Relaxed surfaces of Gd2La6O11 (P-3m1)

Miller indices refer to the conventional cell with roughly a = 3.9 Å, c = 24.8 Å. A slab's termination, or an adsorbate's site, needn't be the most stable one. Unless it was free, the lattice is the bulk crystal's, which may come from another functional.

A (0001) slab (4 Gd, 12 La and 22 O atoms), relaxed in r2SCAN:
38
Lattice="3.9007 0 0 0 6.7716 0 0 0 37.0503" pbc="T T F"
Gd 0 2.072 7.859
Gd 1.95 5.458 7.859
O 1.95 0.953 8.374
O 0 4.338 8.374
O 0 2.082 10.139
O 1.95 5.468 10.139
La 1.95 0.951 10.816
La 0 4.337 10.816
O 1.95 3.214 12.335
O 0 6.6 12.335
La 0 2.092 13.864
La 1.95 5.477 13.864
O 1.95 0.961 14.535
O 0 4.346 14.535
O 0 2.094 16.33
O 1.95 5.48 16.33
La 1.95 0.963 17.002
La 0 4.349 17.002
O 1.95 3.227 18.525
O 0 6.613 18.525
La 0 2.104 20.048
La 1.95 5.49 20.048
O 1.95 0.973 20.72
O 0 4.359 20.72
O 0 2.107 22.515
O 1.95 5.493 22.515
La 1.95 0.976 23.187
La 0 4.362 23.187
O 1.95 3.24 24.715
O 0 6.625 24.715
La 0 2.117 26.234
La 1.95 5.503 26.234
O 1.95 0.986 26.912
O 0 4.372 26.912
O 0 2.115 28.677
O 1.95 5.501 28.677
Gd 1.95 0.995 29.191
Gd 0 4.381 29.191

A (01-14) slab (8 Gd, 24 La and 44 O atoms), relaxed in r2SCAN with the first 32 atoms held:
76
Lattice="3.9007 0 0 0 28.2951 0 0 0 26.4902" pbc="T T F"
O 1.95 24.789 10.894
La 1.95 4.681 11.518
La 0 11.73 11.479
Gd 1.95 18.658 11.518
La 0 25.927 11.556
O 1.95 13.61 11.723
O 0 6.558 11.764
O 1.95 27.802 11.805
La 0 1.387 12.049
La 1.95 8.436 12.01
La 0 15.485 11.972
Gd 1.95 22.754 12.01
O 1.95 16.623 12.634
O 1.95 2.523 12.713
O 0 9.572 12.674
O 0 23.782 12.746
O 1.95 19.269 13.745
O 1.95 5.184 13.816
O 0 12.233 13.777
O 0 26.429 13.856
La 1.95 13.369 14.441
La 0 6.32 14.48
Gd 0 20.297 14.48
La 1.95 27.567 14.518
O 1.95 8.198 14.726
O 0 15.25 14.685
O 0 1.147 14.767
La 1.95 17.124 14.934
La 1.95 3.027 15.012
La 0 10.076 14.972
Gd 0 24.394 14.972
O 0 18.263 15.596
O 0 8.876 7.929
O 1.95 1.828 7.967
O 1.95 16.02 8.05
O 0 23.155 8.052
La 1.95 10.004 8.533
La 0 2.96 8.57
Gd 0 16.988 8.613
La 1.95 24.275 8.608
O 0 12.115 8.926
O 1.95 5.046 8.951
La 1.95 13.859 9.046
O 0 26.297 8.991
La 0 6.788 9.069
Gd 0 21.221 9.144
La 1.95 28.049 9.11
O 1.95 7.916 9.74
O 0 14.973 9.729
O 0 0.874 9.779
O 1.95 22.159 9.827
O 0 3.505 10.824
O 1.95 10.552 10.787
O 0 17.65 10.797
O 0 4.205 15.703
O 1.95 11.252 15.666
O 1.95 25.402 15.693
O 1.95 13.883 16.711
O 0 20.893 16.663
O 0 6.841 16.751
O 1.95 28.078 16.761
Gd 1.95 21.831 17.346
La 0 0.897 17.445
La 1.95 7.969 17.421
La 0 15.002 17.38
O 0 9.711 17.539
O 1.95 16.755 17.499
O 1.95 2.642 17.565
La 1.95 11.797 17.92
La 0 18.777 17.882
Gd 1.95 26.064 17.877
La 0 4.752 17.957
O 1.95 19.896 18.438
O 0 27.032 18.44
O 0 12.929 18.523
O 1.95 5.881 18.561

A (01-13) slab (16 Gd, 48 La and 88 O atoms), relaxed in r2SCAN with the first 60 atoms held:
152
Lattice="7.8147 0 0 1.836 26.7222 0 0 0 29.1657" pbc="T T F"
O 3.777 19.714 12.213
O 7.684 19.714 12.213
La 3.784 24.886 12.545
La 7.691 24.886 12.545
O 1.96 4.122 12.561
O 5.868 4.122 12.561
O 1.817 15.609 12.663
O 5.724 15.609 12.663
La 1.829 21.554 12.684
La 5.737 21.554 12.684
O 0 0 13.017
O 3.907 0 13.017
La 3.914 5.169 13.35
La 7.821 5.169 13.35
O 3.927 11.113 13.372
O 7.834 11.113 13.372
La 1.959 1.837 13.489
La 5.867 1.837 13.489
O 3.783 22.601 13.473
O 7.69 22.601 13.473
O 1.966 7.008 13.821
O 5.874 7.008 13.821
O 1.825 18.105 14.083
O 5.732 18.105 14.083
Gd 1.964 12.038 14.205
Gd 5.871 12.038 14.205
O 3.913 2.883 14.279
O 7.821 2.883 14.279
La 3.925 8.84 14.295
La 7.832 8.84 14.295
La 3.779 19.154 14.871
La 7.686 19.154 14.871
O 3.79 25.111 14.887
O 7.698 25.111 14.887
Gd 1.832 15.957 14.96
Gd 5.74 15.957 14.96
O 1.972 9.89 15.083
O 5.879 9.89 15.083
O 1.83 20.987 15.344
O 5.737 20.987 15.344
O 3.921 5.394 15.692
O 7.828 5.394 15.692
La 1.837 26.158 15.677
La 5.744 26.158 15.677
O 3.777 16.882 15.794
O 7.684 16.882 15.794
La 3.79 22.826 15.815
La 7.697 22.826 15.815
O 1.96 1.273 16.149
O 5.868 1.273 16.149
La 1.967 6.441 16.482
La 5.874 6.441 16.482
O 1.98 12.386 16.503
O 5.887 12.386 16.503
La 3.92 3.109 16.62
La 7.827 3.109 16.62
O 1.836 23.873 16.605
O 5.743 23.873 16.605
O 3.927 8.28 16.953
O 7.834 8.28 16.953
O 1.787 15.582 7.969
O 5.694 15.582 7.969
La 3.74 16.641 8.632
La 7.647 16.641 8.632
O 3.779 22.498 8.684
O 7.686 22.498 8.684
Gd 1.79 13.591 8.883
Gd 5.697 13.591 8.883
O 1.83 18.568 9.234
O 5.738 18.568 9.234
La 1.823 23.557 9.42
La 5.731 23.557 9.42
O 3.908 2.756 9.504
O 7.815 2.756 9.504
O 3.744 14.382 9.614
O 7.651 14.382 9.614
La 3.779 20.316 9.561
La 7.686 20.316 9.561
O 3.791 25.554 10.045
O 7.699 25.554 10.045
La 1.951 3.822 10.237
La 5.859 3.822 10.237
La 3.907 0.567 10.377
La 7.815 0.567 10.377
O 1.825 21.323 10.361
O 5.732 21.323 10.361
O 1.962 9.756 10.492
O 5.869 9.756 10.492
O 3.921 5.791 10.848
O 7.829 5.791 10.848
O 3.771 16.835 10.934
O 7.679 16.835 10.934
Gd 3.915 10.661 11.096
Gd 7.822 10.661 11.096
O 1.953 1.601 11.182
O 5.861 1.601 11.182
La 1.964 7.528 11.208
La 5.871 7.528 11.208
La 1.818 17.909 11.728
La 5.725 17.909 11.728
O 1.831 23.804 11.718
O 5.738 23.804 11.718
Gd 3.776 14.711 11.893
Gd 7.683 14.711 11.893
O 3.917 8.537 12.016
O 7.825 8.537 12.016
O 3.786 19.458 17.15
O 7.694 19.458 17.15
Gd 3.928 13.284 17.272
Gd 7.835 13.284 17.272
O 1.965 4.191 17.448
O 5.873 4.191 17.448
La 1.978 10.086 17.438
La 5.886 10.086 17.438
La 1.833 20.467 17.958
La 5.74 20.467 17.958
O 1.843 26.394 17.984
O 5.75 26.394 17.984
Gd 3.789 17.334 18.07
Gd 7.696 17.334 18.07
O 3.932 11.159 18.231
O 7.84 11.159 18.231
O 3.782 22.204 18.317
O 7.69 22.204 18.317
O 1.835 18.238 18.674
O 5.742 18.238 18.674
La 1.96 0.705 18.789
La 5.868 0.705 18.789
O 1.972 6.672 18.805
O 5.879 6.672 18.805
La 1.845 24.173 18.929
La 5.752 24.173 18.929
O 3.912 2.441 19.12
O 7.82 2.441 19.12
La 3.925 7.678 19.605
La 7.832 7.678 19.605
O 3.96 13.613 19.552
O 7.867 13.613 19.552
La 1.973 4.438 19.746
La 5.88 4.438 19.746
O 3.796 25.239 19.662
O 7.704 25.239 19.662
O 1.966 9.427 19.932
O 5.873 9.427 19.932
Gd 2.007 14.404 20.282
Gd 5.914 14.404 20.282
O 3.925 5.497 20.481
O 7.832 5.497 20.481
La 3.964 11.354 20.533
La 7.871 11.354 20.533
O 2.01 12.413 21.196
O 5.917 12.413 21.196

A (01-12) slab (8 Gd, 24 La and 44 O atoms), relaxed in r2SCAN with the first 44 atoms held:
76
Lattice="3.9007 0 0 0 25.7079 0 0 0 31.7534" pbc="T T F"
O 1.95 5.462 12.566
O 0 9.61 12.571
O 1.95 13.738 12.582
O 0 0.928 12.667
O 0 18.359 12.65
O 1.95 22.488 12.661
La 1.95 11.376 13.245
La 0 24.261 13.332
Gd 0 14.569 13.535
La 1.95 1.881 13.574
O 0 3.651 14.246
O 0 12.331 14.152
O 1.95 25.214 14.24
O 1.95 7.796 14.253
O 0 20.679 14.341
La 1.95 5.422 14.919
Gd 0 18.441 14.958
La 0 8.749 15.161
La 1.95 21.634 15.248
O 0 6.374 15.826
O 1.95 10.522 15.831
O 0 14.651 15.843
O 1.95 1.841 15.927
O 1.95 19.272 15.911
O 0 23.401 15.922
La 0 12.289 16.506
La 1.95 25.174 16.593
La 0 2.793 16.835
Gd 1.95 15.481 16.795
O 1.95 13.244 17.412
O 0 0.419 17.501
O 1.95 4.564 17.507
O 0 8.709 17.513
O 1.95 21.592 17.601
La 0 6.334 18.179
Gd 1.95 19.354 18.218
La 1.95 9.662 18.421
La 0 22.547 18.508
O 1.95 7.287 19.087
O 0 11.435 19.092
O 1.95 15.563 19.103
O 0 2.754 19.187
O 0 20.185 19.171
O 1.95 24.313 19.182
O 0 18.883 8.015
Gd 0 16.819 8.696
La 1.95 19.86 8.761
O 1.95 17.392 9.43
O 1.95 25.663 9.472
O 0 21.691 9.572
La 1.95 23.416 10.087
La 0 0.947 10.336
O 0 6.772 11.017
O 0 24.314 11.01
O 1.95 2.791 11.136
O 1.95 19.752 11.058
La 0 4.536 11.661
Gd 1.95 17.561 11.766
La 1.95 7.784 11.869
La 0 20.744 11.975
La 1.95 13.179 19.778
La 0 0.431 19.884
Gd 0 16.362 19.987
La 1.95 3.679 20.092
O 0 5.424 20.618
O 1.95 1.443 20.736
O 1.95 9.609 20.744
O 0 14.171 20.696
La 1.95 7.268 21.417
La 0 10.507 21.666
O 1.95 12.232 22.181
O 0 8.26 22.281
O 0 16.531 22.323
La 0 14.063 22.992
Gd 1.95 17.104 23.057
O 1.95 15.04 23.738
